Orthorhombic RbAu2As from first principles

This crystal was derived from CsAu2P (Cmcm; itself a constructed crystal) by replacing P by As, then replacing Cs by Rb.

How was it computed?
r2SCAN: meta-GGA DFT (VASP), gave the structure
HSE06: hybrid DFT (VASP), at the r2SCAN geometry
PBEsol: plane-wave DFT (Quantum ESPRESSO), relaxed for itself
PET-MAD-S 1.6+D3(BJ): machine-learned potential, relaxed for itself

Computing times, on virtual CPUs of a shared AMD EPYC server
Method | k-points | One run
r2SCAN (VASP) | 6×6×4 | not given
r2SCAN (GPAW) | 6×6×4 | 3.6 min on 8 CPUs
PBEsol (Quantum ESPRESSO) | 6×6×4 | not given
SCAN (VASP) | 6×6×4 | not given
M06-HF (VASP) | 3×3×2 | not given
HSE06 (VASP) | 3×3×2 | not given
PET-MAD-S 1.6+D3(BJ) | n/a | under 1 s on 1 CPU
One run is the wall time to compute the 8-atom cell from scratch, at fixed geometry with those k-points, plus any analysis of its bands, orbitals and charges, which differs between methods.

Where are the atoms?
Orthorhombic, Cmcm (No. 63), with a = 4.747 Å, b = 14.160 Å, c = 7.368 Å
As 4c (0, 0.1144, 3/4)
Rb 4c (0, 0.6332, 1/4)
Au 4a (0, 0, 0), 4c (0, 0.3438, 1/4)

What does the calculation predict?
Property | Method and value
Band gap (eV) | r2SCAN gives 1.02, HSE06 gives 1.52, PBEsol gives 0.77
Formation energy (eV/atom) | r2SCAN gives −0.420, PBEsol gives −0.236, PET-MAD-S 1.6+D3(BJ) gives −0.374
Volume per atom (Å³) | r2SCAN gives 30.96, PBEsol gives 30.34, PET-MAD-S 1.6+D3(BJ) gives 29.80
Bulk modulus (GPa) | PET-MAD-S 1.6+D3(BJ) gives 26
Harmonic-mean electron mass (m_e) | r2SCAN gives 0.203
Harmonic-mean hole mass (m_e) | r2SCAN gives 0.62

In r2SCAN the gap is indirect; the valence edge is mainly As p and Au d. M06-HF typically makes a semiconductor's gap 4.5 eV too wide. The hybrid M06-HF in the program VASP disagrees on the band gap, giving 5.71 eV. HLE16 in the program VASP disagrees on the harmonic-mean hole mass, giving 1.00 m_e.

What is known of its stability?
At 0 K, PET-MAD-S 1.6+D3(BJ) finds no imaginary vibration in a supercell of 64 atoms.